Relaxed structures from a DFT study of a Si dangling bond (backed by two Ge and one O) near the interface of HfO2/SiO2 on Si0.75Ge0.25(001) strained to Si

They can include metastable forms and reference structures, such as a clean host or a free molecule. Learned potentials proposed many of the starting structures, and made any amorphous part.

A reaction's end (FGe22H5Hf33O131Si100), relaxed in r2SCAN:
292
Lattice="10.8885 0 0 0 10.8885 0 1.0626 -0.3853 38.1647" pbc="T T T"
O 2.827 2.758 0.089
O 8.292 8.134 0.134
Si 4.036 3.852 0.223
Si 9.462 9.264 0.203
Si 1.567 1.756 0.325
Si 1.952 7.023 0.31
Si 7.193 6.972 0.394
Si 4.01 9.35 0.353
Si 7.497 1.805 0.5
Si 9.13 3.576 0.498
Si 0.217 8.128 1.514
Si 8.503 0.046 1.64
Ge 2.788 0.066 1.552
Si 5.661 2.767 1.613
Si 3.052 5.489 1.645
Ge 5.584 8.163 1.642
Ge 8.282 5.388 1.741
Ge 0.05 2.753 1.776
Si 4.279 1.369 2.944
Ge 1.543 4.2 3.01
Si 9.785 6.784 2.975
Si 1.496 9.51 2.981
Ge 7.007 9.611 2.976
Si 6.896 4.085 3.141
Si 4.313 6.794 3.116
Si 9.751 1.286 3.182
Si 5.596 0.035 4.379
Ge 2.917 2.726 4.368
Si 8.329 2.708 4.432
Si 0.185 5.5 4.442
Si 2.895 8.193 4.377
Ge 8.383 8.155 4.359
Si 5.632 5.465 4.522
Si 0.241 10.837 4.48
Si 1.573 1.359 5.813
Si 6.959 1.363 5.759
Si 4.241 4.098 5.794
Si 9.717 4.089 5.787
Si 1.549 6.847 5.763
Si 7.022 6.824 5.832
Si 4.269 9.542 5.775
Si 9.723 9.514 5.784
Ge 8.339 -0.001 7.145
Si 2.951 0.035 7.174
Ge 5.596 2.712 7.153
Si 11.081 2.726 7.166
Ge 2.889 5.476 7.169
Si 8.393 5.467 7.178
Ge 11.053 8.142 7.179
Si 5.64 8.189 7.174
Si 9.72 1.365 8.534
Ge 6.984 4.115 8.549
Si 4.278 1.365 8.594
Si 1.526 4.099 8.556
Si 4.299 6.814 8.553
Si 9.707 6.793 8.607
Si 6.992 9.53 8.569
Ge 1.554 9.561 8.551
Si 5.675 0.023 9.942
Si 11.021 -0.003 9.918
Si 2.933 2.787 9.909
Ge 8.343 2.695 9.958
Si 11.079 5.441 9.958
Si 5.617 5.463 9.952
Ge 2.946 8.169 9.964
Si 8.345 8.178 9.951
Si 1.537 1.39 11.141
Si 9.686 4.107 11.295
Si 1.546 6.8 11.335
Si 6.969 6.823 11.298
Si 4.357 9.556 11.297
Si 6.986 1.337 11.405
Si 4.294 4.107 11.366
Si 9.68 9.538 11.361
Ge 2.942 0.1 12.518
Ge 11.041 2.652 12.556
Si 2.961 5.527 12.713
Ge 8.318 5.468 12.704
Si 11.081 8.174 12.69
Si 8.321 -0.03 12.808
Si 5.645 2.725 12.771
Ge 5.666 8.184 12.759
Ge 1.548 4.065 13.895
Si 1.63 9.589 13.885
Si 4.272 1.323 14.086
Si 9.754 1.311 14.076
Si 9.729 6.842 14.088
Si 6.968 4.094 14.172
Si 4.221 6.902 14.197
Ge 7.02 9.516 14.361
Si 2.627 2.496 15.243
Si 10.905 5.205 15.243
Si 0.53 0.168 15.312
Si 8.696 2.96 15.332
Si 3.242 8.761 15.364
Si 5.038 10.41 15.412
Si 5.824 5.749 15.461
Si 8.24 7.825 15.638
O 1.554 1.368 15.752
O 9.802 4.095 15.807
O 7.049 6.742 15.894
H 0.786 5.815 16.347
O 3.057 3.298 16.585
O 8.162 2.184 16.668
O 11.172 10.235 16.716
H 5.276 -0.046 16.819
O 2.456 8.638 16.832
O 5.102 5.402 16.882
O 8.887 8.063 17.132
Si 1.259 9.353 17.691
Si 2.586 3.37 18.132
O 6.467 3.544 18.053
Si 7.85 2.707 18.169
O 1.061 3.963 18.239
O 10.023 5.896 18.166
Si 5.306 4.645 18.288
Si 9.774 7.484 18.373
O 11.205 8.239 18.389
O 2.679 1.889 18.746
O 9.22 3.454 18.658
O 3.819 4.21 18.803
Si 10.495 4.477 18.818
O 1.949 10.256 18.842
O 7.441 1.488 19.122
O 5.943 5.57 19.456
Si 2.059 0.747 19.69
O 8.991 7.725 19.8
O 0.559 1.273 20.052
O 6.665 10.06 20.141
Si 7.527 0.537 20.413
O 10.723 4.724 20.387
O 9.124 0.25 20.597
O 2.922 0.558 21.037
Si 6.386 5.18 20.97
Si 10.384 1.025 21.219
O 7.83 4.52 21.234
Si 9.192 7.982 21.393
Hf 5.998 8.791 21.475
O 5.283 4.147 21.598
O 6.385 6.652 21.674
O 10.367 8.943 21.74
O 7.071 1.206 21.802
O 3.25 5.744 21.823
Hf 9.712 4.454 21.998
O 4.147 8.218 22.039
O 10.026 2.408 22.063
O 9.318 6.572 22.245
O 7.855 8.566 22.223
O 2.849 3.129 22.325
O 1.548 7.685 22.306
Si 3.887 4.352 22.354
O 11.039 0.27 22.497
Si 3.012 7.172 22.528
O 5.388 10.269 22.732
Hf 3.144 1.021 22.949
O 11.289 4.804 23.308
Hf 0.69 9.22 23.282
O 2.58 9.941 23.447
Hf 7.58 6.63 23.502
Hf 6.576 0.842 23.692
O 4.899 1.949 23.737
O 1.587 1.801 23.895
O 3.838 4.587 24.012
O 6.469 4.998 23.983
Hf 10.431 1.53 24.122
O 8.857 4.853 24.113
O 8.405 1.974 24.165
O 3.345 7.193 24.202
O 5.878 7.605 24.204
Hf 1.841 3.817 24.336
Hf 4.436 9.183 24.283
O 11.457 7.813 24.815
Hf 10.425 6.018 24.902
O 10.627 10.587 24.887
O 8.726 7.439 24.958
O 6.222 10.138 25.044
Hf 5.038 5.911 25.148
O 3.716 0.324 25.208
Hf 7.497 3.596 25.177
O 10.996 3.064 25.419
O 1.378 5.468 25.627
O 6.576 1.663 25.701
Hf 4.537 2.191 25.873
O 2.713 3 26.061
O 5.581 3.999 26.093
Hf 2.157 7.305 26.164
O 3.711 8.763 26.18
O 6.696 6.259 26.494
O 3.762 6.015 26.669
O 8.598 9.747 26.69
O 9.783 5.979 26.776
Hf 6.816 -0.26 26.912
Hf 10.518 10.409 26.941
O 1.452 0.763 27.004
Hf 8.296 7.569 26.956
O 1.277 9.109 27.016
O 7.986 3.749 27.07
Hf 3.019 10.462 27.058
O 9.913 1.44 27.179
Hf 0.94 2.705 27.324
O 4.68 0.888 27.506
O 6.461 8.816 27.714
Hf 6.507 4.913 28.071
O 1.949 6.894 28.216
O 9.974 7.925 28.185
O 7.256 1.119 28.346
O 10.381 3.901 28.362
Hf 8.867 2.483 28.522
O 2.235 3.793 28.479
O 4.899 3.675 28.635
Hf 3.387 5.468 28.657
O 8.026 6.158 28.726
Hf 9.963 5.843 28.923
O 5.228 6.402 29.027
O 2.8 9.678 29.009
O 10.62 10.322 29.017
Hf 0.842 8.497 29.12
Hf 5.582 1.855 29.363
O 0.919 1.864 29.483
O 7.296 3.448 29.566
Hf 5.769 8.356 29.569
O 5.391 10.494 29.82
O 3.707 1.495 30.052
O 11.108 6.923 30.265
O 9.276 1.856 30.42
Hf 2.347 2.972 30.363
O 7.461 8.333 30.438
O 2.895 5.123 30.537
Hf 10.896 0.486 30.718
Hf 3.573 10.349 30.685
O 9.533 4.661 30.9
O 0.957 9.374 31.01
O 4.456 8.511 31.122
O 5.857 2.435 31.4
Hf 7.936 3.198 31.546
O 1.897 0.907 31.748
O 1.058 3.699 31.81
Si 7.789 8.371 32.018
Si 10.581 4.513 32.115
O 3.525 3.398 32.205
O 7.035 4.832 32.243
O 9.251 7.834 32.275
Hf 11.25 7.88 32.295
O 9.896 0.054 32.428
O 2.41 7.231 32.452
Hf 2.535 5.221 32.614
O 7.483 9.876 32.562
Si 4.818 2.567 32.657
O 6.604 7.489 32.748
O 7.822 1.659 32.788
O 11.24 5.821 32.781
O 3.065 9.825 32.81
O 4.21 1.091 33.017
Si 8.44 0.212 33.091
Si 2.685 0.471 33.129
O 4.729 5.986 33.136
O 9.755 3.584 33.209
Si 6.379 5.911 33.21
Hf 4.102 8.02 33.22
O 5.423 3.273 34.001
O 11.184 8.712 34.101
H 6.259 9.673 34.074
O 5.415 9.339 34.428
O 1.88 0.783 34.459
O 2.41 5.145 34.583
O 7.165 5.837 34.642
O 8.252 0.043 34.721
Si 9.963 3.436 34.868
O 3.336 7.576 35.018
O 11.483 2.887 35.227
O 8.77 2.501 35.403
O 9.612 4.91 35.416
O 9.216 7.474 35.389
H 5.426 9.405 35.397
O 3.47 2.513 35.491
Si 5.095 2.767 35.526
Si 10.729 8.113 35.517
Si 1.928 1.957 35.581
Si 8.461 6.055 35.601
Si 2.375 6.395 35.603
Si 7.798 1.236 35.718
O 6.181 1.536 35.672
O 11.75 6.915 35.885
O 5.43 3.762 36.782
O 10.803 9.184 36.774
O 1.827 1.264 37.047
O 2.784 5.83 37.083
O 7.846 5.972 37.106
O 8.129 0.773 37.219
F 5.73 9.558 37.156
H 10.69 3.626 37.345
O 3.989 7.878 38.008

A reaction's end (FGe22H5Hf33O131Si100), relaxed in r2SCAN:
292
Lattice="10.8885 0 0 0 10.8885 0 1.0626 -0.3853 38.1647" pbc="T T T"
O 2.834 2.75 0.091
O 8.293 8.119 0.143
Si 4.04 3.848 0.222
Si 9.468 9.245 0.207
Si 1.576 1.742 0.318
Si 1.959 7.01 0.289
Si 4.026 9.325 0.279
Si 7.192 6.957 0.4
Si 7.474 1.769 0.468
Si 9.12 3.542 0.47
Ge 2.806 0.037 1.514
Si 0.229 8.111 1.505
Si 8.498 0.03 1.627
Si 5.664 2.752 1.605
Si 3.053 5.483 1.639
Ge 5.576 8.154 1.629
Ge 8.286 5.359 1.726
Ge 10.933 2.734 1.76
Si 4.278 1.348 2.926
Ge 1.537 4.189 2.994
Si 9.79 6.761 2.959
Si 1.508 9.498 2.963
Ge 7.002 9.598 2.966
Si 6.901 4.068 3.133
Si 4.311 6.787 3.11
Si 9.744 1.275 3.17
Ge 2.913 2.71 4.347
Ge 8.383 8.137 4.341
Si 5.595 0.022 4.37
Si 8.329 2.694 4.428
Si 0.184 5.486 4.434
Si 2.895 8.182 4.371
Si 5.632 5.452 4.509
Si 0.242 10.823 4.459
Si 1.569 1.347 5.798
Si 6.957 1.349 5.752
Si 4.238 4.083 5.777
Si 9.717 4.076 5.78
Si 1.547 6.834 5.754
Si 7.022 6.811 5.82
Si 4.269 9.53 5.768
Si 9.724 9.498 5.766
Ge 8.34 -0.017 7.132
Ge 5.593 2.7 7.142
Si 2.947 0.025 7.163
Si 11.081 2.713 7.157
Ge 2.889 5.461 7.157
Si 8.392 5.455 7.169
Ge 11.05 8.13 7.168
Si 5.64 8.176 7.164
Si 9.718 1.352 8.524
Si 1.525 4.087 8.547
Ge 6.98 4.103 8.539
Si 4.298 6.801 8.543
Ge 1.551 9.55 8.541
Si 4.274 1.354 8.585
Si 9.705 6.782 8.598
Si 6.992 9.518 8.56
Si 5.673 0.012 9.931
Si 11.019 -0.015 9.91
Ge 8.341 2.683 9.948
Si 2.93 2.777 9.902
Si 11.077 5.43 9.949
Si 5.614 5.452 9.945
Si 8.343 8.166 9.944
Ge 2.944 8.158 9.954
Si 1.534 1.38 11.134
Si 9.683 4.096 11.287
Si 1.544 6.789 11.327
Si 6.967 6.812 11.291
Si 4.355 9.545 11.288
Si 6.983 1.327 11.397
Si 4.292 4.098 11.359
Si 9.678 9.527 11.354
Ge 2.94 0.09 12.51
Ge 11.038 2.643 12.55
Si 2.959 5.518 12.706
Ge 8.315 5.457 12.698
Si 11.079 8.164 12.683
Si 8.319 -0.04 12.8
Si 5.644 2.715 12.765
Ge 5.664 8.174 12.752
Ge 1.546 4.056 13.889
Si 1.628 9.579 13.879
Si 4.269 1.315 14.079
Si 9.75 1.302 14.071
Si 9.727 6.832 14.081
Si 6.965 4.084 14.169
Si 4.218 6.895 14.191
Ge 7.018 9.506 14.354
Si 2.625 2.489 15.238
Si 10.902 5.196 15.238
Si 0.528 0.16 15.306
Si 8.694 2.95 15.331
Si 3.24 8.754 15.36
Si 5.037 10.402 15.405
Si 5.821 5.742 15.457
Si 8.24 7.817 15.633
O 1.552 1.36 15.743
O 9.8 4.085 15.8
O 7.049 6.733 15.886
H 0.784 5.807 16.341
O 3.053 3.291 16.581
O 8.164 2.175 16.669
O 11.171 10.23 16.711
H 5.276 -0.053 16.811
O 2.457 8.636 16.829
O 5.098 5.401 16.878
O 8.886 8.057 17.127
Si 1.259 9.35 17.689
O 6.469 3.546 18.04
Si 2.584 3.365 18.13
Si 7.849 2.705 18.169
O 1.06 3.962 18.237
O 10.022 5.893 18.163
Si 5.306 4.643 18.284
Si 9.773 7.481 18.371
O 11.205 8.234 18.384
O 2.674 1.885 18.745
O 9.22 3.451 18.655
O 3.82 4.203 18.797
Si 10.495 4.475 18.818
O 1.945 10.254 18.842
O 7.432 1.495 19.13
O 5.942 5.567 19.453
Si 2.055 0.745 19.693
O 8.992 7.726 19.797
O 11.444 1.269 20.054
O 6.657 10.065 20.147
Si 7.521 0.541 20.42
O 10.721 4.723 20.386
O 9.118 0.254 20.598
O 2.919 0.559 21.039
Si 6.385 5.183 20.969
Si 10.379 1.027 21.222
O 7.829 4.523 21.233
Si 9.192 7.985 21.392
Hf 5.994 8.795 21.483
O 5.282 4.152 21.598
O 6.384 6.656 21.671
O 10.367 8.946 21.738
O 7.067 1.207 21.811
O 3.247 5.748 21.824
Hf 9.711 4.457 21.999
O 4.141 8.222 22.03
O 10.022 2.412 22.064
O 9.317 6.574 22.244
O 7.856 8.569 22.222
O 2.851 3.132 22.326
O 1.544 7.688 22.31
Si 3.886 4.357 22.355
O 11.03 0.272 22.501
Si 3.009 7.178 22.528
O 5.386 10.272 22.742
Hf 3.144 1.026 22.952
O 11.287 4.806 23.308
Hf 0.687 9.225 23.285
O 2.578 9.946 23.45
Hf 7.579 6.634 23.502
Hf 6.575 0.843 23.703
O 4.898 1.951 23.745
O 1.585 1.805 23.893
O 3.836 4.594 24.012
O 6.467 5.005 23.983
Hf 10.43 1.534 24.127
O 8.855 4.857 24.113
O 8.404 1.976 24.169
O 3.344 7.202 24.202
O 5.875 7.612 24.199
Hf 1.841 3.821 24.337
Hf 4.432 9.189 24.292
O 11.454 7.82 24.819
Hf 10.423 6.024 24.902
O 10.631 10.595 24.896
O 8.723 7.444 24.958
Hf 5.036 5.918 25.148
O 6.215 10.142 25.059
O 3.711 0.328 25.216
Hf 7.494 3.6 25.178
O 10.997 3.067 25.422
O 1.378 5.474 25.625
O 6.575 1.668 25.707
Hf 4.536 2.193 25.881
O 2.712 3.004 26.061
O 5.578 4.005 26.095
Hf 2.15 7.312 26.167
O 3.71 8.765 26.188
O 6.693 6.267 26.492
O 3.756 6.022 26.666
O 8.597 9.759 26.69
O 9.791 5.99 26.776
Hf 6.812 -0.26 26.928
O 1.455 0.769 27.017
Hf 8.294 7.578 26.959
O 1.277 9.116 27.025
Hf 10.516 10.415 26.951
O 7.988 3.754 27.068
Hf 3.019 10.466 27.068
O 9.918 1.448 27.189
Hf 0.939 2.71 27.327
O 4.682 0.887 27.512
O 6.482 8.812 27.733
Hf 6.506 4.915 28.067
O 1.934 6.894 28.218
O 9.971 7.937 28.188
O 7.259 1.127 28.352
O 10.384 3.911 28.366
Hf 8.869 2.493 28.531
O 2.241 3.791 28.48
O 4.901 3.671 28.634
Hf 3.379 5.472 28.65
O 8.029 6.158 28.716
Hf 9.965 5.855 28.923
O 5.22 6.396 29.021
O 2.799 9.68 29.02
O 10.62 10.331 29.029
Hf 0.841 8.51 29.132
Hf 5.587 1.862 29.371
O 0.921 1.875 29.497
O 7.3 3.467 29.567
Hf 5.758 8.338 29.582
O 5.396 10.488 29.82
O 3.717 1.501 30.063
O 11.094 6.943 30.276
O 9.272 1.875 30.429
Hf 2.353 2.98 30.369
O 2.878 5.143 30.53
O 7.416 8.222 30.49
Hf 10.901 0.5 30.733
Hf 3.587 10.347 30.694
O 9.545 4.67 30.913
O 0.958 9.385 31.027
O 4.453 8.507 31.137
O 5.869 2.459 31.403
Hf 7.938 3.236 31.55
O 1.916 0.91 31.753
O 1.07 3.704 31.823
Si 10.595 4.52 32.126
Si 7.762 8.404 32.06
O 3.542 3.427 32.193
O 7.043 4.896 32.227
O 9.231 7.868 32.32
Hf 11.23 7.891 32.304
O 9.915 0.109 32.448
O 7.505 9.953 32.435
O 2.423 7.263 32.48
Hf 2.554 5.25 32.608
Si 4.829 2.597 32.657
O 7.836 1.713 32.813
O 11.252 5.837 32.778
O 3.114 9.851 32.838
O 6.58 7.564 32.869
O 4.222 1.13 33.039
Si 8.431 0.242 33.068
Si 2.706 0.495 33.136
O 4.727 6.005 33.137
O 9.766 3.603 33.229
Si 6.379 5.946 33.226
Hf 4.106 8.045 33.266
O 5.427 3.315 34
O 11.194 8.709 34.118
O 1.886 0.798 34.459
O 2.392 5.118 34.576
F 5.269 9.333 34.639
O 8.267 0.05 34.697
O 7.165 5.816 34.654
Si 9.974 3.441 34.883
O 3.319 7.538 35.035
O 11.492 2.896 35.24
O 8.799 2.494 35.45
O 9.612 4.909 35.438
O 9.21 7.471 35.401
O 3.476 2.529 35.495
Si 5.098 2.789 35.517
Si 10.726 8.102 35.523
O 6.183 1.554 35.644
Si 1.937 1.967 35.582
Si 8.457 6.051 35.61
Si 2.353 6.36 35.603
Si 7.797 1.238 35.679
H 5.425 9.35 35.664
O 11.734 6.892 35.895
O 5.437 3.767 36.785
O 10.804 9.172 36.781
O 1.837 1.262 37.042
O 5.77 9.493 36.988
O 2.765 5.791 37.084
O 7.836 5.968 37.113
H 6.513 10.114 37.079
O 8.031 0.706 37.199
H 10.694 3.61 37.332
O 3.998 7.854 37.95

A reaction's end (FGe22H5Hf33O131Si100), relaxed in r2SCAN:
292
Lattice="10.8885 0 0 0 10.8885 0 1.0626 -0.3853 38.1647" pbc="T T T"
O 2.826 2.758 0.089
O 8.292 8.134 0.134
Si 4.036 3.852 0.223
Si 9.463 9.264 0.203
Si 1.566 1.756 0.325
Si 1.952 7.022 0.31
Si 7.193 6.972 0.394
Si 4.01 9.35 0.354
Si 7.497 1.805 0.501
Si 9.13 3.575 0.498
Si 0.217 8.128 1.514
Si 8.503 0.045 1.64
Ge 2.788 0.066 1.553
Si 5.661 2.767 1.613
Si 3.052 5.489 1.646
Ge 5.584 8.162 1.642
Ge 8.282 5.388 1.741
Ge 0.05 2.753 1.776
Si 4.279 1.369 2.944
Ge 1.543 4.2 3.01
Si 9.785 6.783 2.976
Si 1.496 9.51 2.981
Ge 7.007 9.611 2.976
Si 6.896 4.085 3.141
Si 4.313 6.794 3.116
Si 9.751 1.286 3.182
Si 5.596 0.035 4.379
Ge 2.917 2.726 4.368
Si 8.329 2.708 4.432
Si 0.185 5.5 4.442
Si 2.895 8.193 4.377
Ge 8.383 8.155 4.359
Si 5.632 5.465 4.522
Si 0.241 10.837 4.48
Si 1.573 1.359 5.813
Si 6.959 1.363 5.76
Si 4.241 4.098 5.794
Si 9.717 4.089 5.787
Si 1.549 6.847 5.763
Si 7.022 6.824 5.832
Si 4.269 9.542 5.775
Si 9.723 9.514 5.784
Ge 8.339 -0.001 7.145
Si 2.951 0.035 7.174
Ge 5.596 2.712 7.153
Si 11.081 2.726 7.166
Ge 2.889 5.476 7.169
Si 8.393 5.467 7.178
Ge 11.053 8.142 7.179
Si 5.64 8.189 7.174
Si 9.72 1.365 8.534
Ge 6.984 4.115 8.549
Si 4.278 1.365 8.594
Si 1.527 4.099 8.556
Si 4.3 6.814 8.553
Si 9.707 6.793 8.607
Si 6.992 9.53 8.57
Ge 1.554 9.561 8.551
Si 5.675 0.023 9.942
Si 11.021 -0.003 9.918
Si 2.933 2.788 9.909
Ge 8.343 2.695 9.958
Si 11.079 5.441 9.958
Si 5.617 5.463 9.953
Ge 2.946 8.169 9.964
Si 8.345 8.178 9.951
Si 1.537 1.39 11.141
Si 9.686 4.107 11.295
Si 1.546 6.8 11.336
Si 6.97 6.823 11.298
Si 4.357 9.556 11.297
Si 6.986 1.337 11.405
Si 4.294 4.107 11.366
Si 9.68 9.538 11.361
Ge 2.942 0.1 12.518
Ge 11.041 2.653 12.556
Si 2.961 5.527 12.713
Ge 8.318 5.468 12.704
Si 11.081 8.174 12.69
Si 8.321 -0.031 12.808
Si 5.645 2.725 12.771
Ge 5.667 8.184 12.759
Ge 1.548 4.065 13.895
Si 1.63 9.589 13.885
Si 4.272 1.323 14.086
Si 9.754 1.311 14.076
Si 9.729 6.842 14.088
Si 6.968 4.094 14.172
Si 4.221 6.902 14.197
Ge 7.02 9.516 14.361
Si 2.627 2.496 15.243
Si 10.905 5.205 15.244
Si 0.531 0.168 15.312
Si 8.697 2.96 15.332
Si 3.242 8.761 15.364
Si 5.038 10.41 15.412
Si 5.824 5.749 15.461
Si 8.24 7.825 15.638
O 1.554 1.368 15.752
O 9.802 4.094 15.807
O 7.049 6.742 15.894
H 0.787 5.815 16.348
O 3.057 3.298 16.585
O 8.163 2.184 16.668
O 11.172 10.235 16.716
H 5.276 -0.046 16.819
O 2.456 8.637 16.832
O 5.102 5.403 16.881
O 8.887 8.063 17.132
Si 1.259 9.353 17.691
Si 2.586 3.37 18.132
O 6.467 3.544 18.052
Si 7.85 2.707 18.169
O 1.061 3.964 18.239
O 10.023 5.896 18.166
Si 5.306 4.645 18.287
Si 9.774 7.484 18.373
O 11.205 8.239 18.389
O 2.679 1.889 18.746
O 9.22 3.454 18.658
O 3.819 4.21 18.803
Si 10.495 4.477 18.818
O 1.949 10.256 18.842
O 7.44 1.489 19.123
O 5.943 5.57 19.456
Si 2.059 0.747 19.69
O 8.991 7.725 19.799
O 0.559 1.273 20.051
O 6.665 10.06 20.141
Si 7.527 0.537 20.413
O 10.723 4.724 20.387
O 9.124 0.25 20.596
O 2.923 0.558 21.036
Si 6.386 5.18 20.969
Si 10.384 1.025 21.218
O 7.83 4.52 21.234
Si 9.192 7.982 21.393
Hf 5.998 8.791 21.475
O 5.283 4.147 21.598
O 6.385 6.652 21.673
O 10.366 8.943 21.74
O 7.072 1.205 21.802
O 3.25 5.744 21.823
Hf 9.712 4.454 21.998
O 4.147 8.217 22.038
O 10.026 2.408 22.063
O 9.318 6.572 22.245
O 7.855 8.566 22.223
O 2.849 3.129 22.325
O 1.548 7.685 22.306
Si 3.887 4.352 22.354
O 11.039 0.27 22.496
Si 3.012 7.172 22.528
O 5.388 10.269 22.732
Hf 3.144 1.021 22.949
O 11.289 4.804 23.307
Hf 0.69 9.22 23.282
O 2.58 9.941 23.447
Hf 7.58 6.63 23.501
Hf 6.576 0.842 23.692
O 4.899 1.949 23.737
O 1.587 1.801 23.895
O 3.838 4.587 24.011
O 6.469 4.998 23.983
Hf 10.431 1.53 24.121
O 8.857 4.853 24.113
O 8.405 1.974 24.165
O 3.345 7.193 24.202
O 5.878 7.605 24.204
Hf 1.841 3.817 24.335
Hf 4.436 9.183 24.283
O 11.457 7.813 24.815
Hf 10.425 6.018 24.902
O 10.626 10.587 24.887
O 8.726 7.439 24.958
O 6.222 10.138 25.044
Hf 5.038 5.911 25.147
O 3.716 0.324 25.208
Hf 7.497 3.596 25.177
O 10.996 3.063 25.419
O 1.378 5.468 25.627
O 6.576 1.663 25.701
Hf 4.537 2.191 25.872
O 2.713 3 26.061
O 5.581 3.999 26.093
Hf 2.157 7.305 26.164
O 3.711 8.762 26.179
O 6.696 6.259 26.494
O 3.762 6.015 26.668
O 8.598 9.747 26.69
O 9.784 5.979 26.775
Hf 6.816 -0.26 26.912
Hf 10.518 10.409 26.941
O 1.452 0.763 27.004
Hf 8.296 7.569 26.956
O 1.277 9.109 27.016
O 7.986 3.749 27.07
Hf 3.019 10.462 27.058
O 9.913 1.44 27.178
Hf 0.94 2.705 27.324
O 4.68 0.888 27.505
O 6.462 8.816 27.714
Hf 6.507 4.913 28.071
O 1.948 6.894 28.215
O 9.974 7.925 28.185
O 7.256 1.119 28.346
O 10.381 3.901 28.362
Hf 8.867 2.483 28.522
O 2.235 3.793 28.479
O 4.899 3.674 28.635
Hf 3.387 5.468 28.657
O 8.026 6.158 28.726
Hf 9.963 5.843 28.923
O 5.228 6.402 29.027
O 2.799 9.678 29.009
O 10.62 10.322 29.017
Hf 0.842 8.497 29.12
Hf 5.582 1.855 29.363
O 0.919 1.863 29.483
O 7.296 3.448 29.566
Hf 5.769 8.356 29.569
O 5.391 10.494 29.82
O 3.707 1.495 30.052
O 11.108 6.923 30.265
O 9.276 1.856 30.42
Hf 2.347 2.972 30.363
O 7.461 8.333 30.438
O 2.895 5.123 30.537
Hf 10.895 0.486 30.717
Hf 3.573 10.349 30.685
O 9.533 4.66 30.9
O 0.957 9.374 31.01
O 4.456 8.511 31.122
O 5.857 2.435 31.4
Hf 7.936 3.198 31.546
O 1.897 0.907 31.748
O 1.058 3.699 31.809
Si 7.789 8.371 32.019
Si 10.581 4.513 32.115
O 3.525 3.398 32.205
O 7.036 4.832 32.243
O 9.251 7.834 32.275
Hf 11.25 7.88 32.295
O 9.895 0.053 32.428
O 2.41 7.231 32.452
Hf 2.535 5.22 32.614
O 7.482 9.876 32.563
Si 4.818 2.567 32.657
O 6.603 7.489 32.748
O 7.822 1.659 32.788
O 11.24 5.821 32.781
O 3.065 9.825 32.81
O 4.21 1.091 33.017
Si 8.439 0.212 33.091
Si 2.685 0.47 33.128
O 4.729 5.985 33.136
O 9.755 3.584 33.209
Si 6.379 5.911 33.21
Hf 4.102 8.02 33.22
O 5.423 3.273 34.001
O 11.184 8.712 34.102
H 6.259 9.673 34.075
O 5.414 9.339 34.429
O 1.88 0.783 34.459
O 2.41 5.145 34.583
O 7.165 5.837 34.642
O 8.252 0.043 34.721
Si 9.963 3.436 34.868
O 3.336 7.575 35.018
O 11.483 2.887 35.227
O 8.77 2.501 35.403
O 9.612 4.91 35.415
O 9.216 7.474 35.39
H 5.425 9.404 35.398
O 3.469 2.513 35.491
Si 5.095 2.767 35.526
Si 10.729 8.113 35.517
Si 1.928 1.956 35.581
Si 8.461 6.055 35.601
Si 2.375 6.395 35.603
Si 7.798 1.236 35.718
O 6.181 1.536 35.672
O 11.75 6.915 35.885
O 5.43 3.762 36.782
O 10.803 9.184 36.774
O 1.827 1.263 37.047
O 2.784 5.83 37.083
O 7.847 5.972 37.106
O 8.129 0.773 37.219
F 5.73 9.558 37.157
H 10.69 3.626 37.345
O 3.989 7.878 38.009
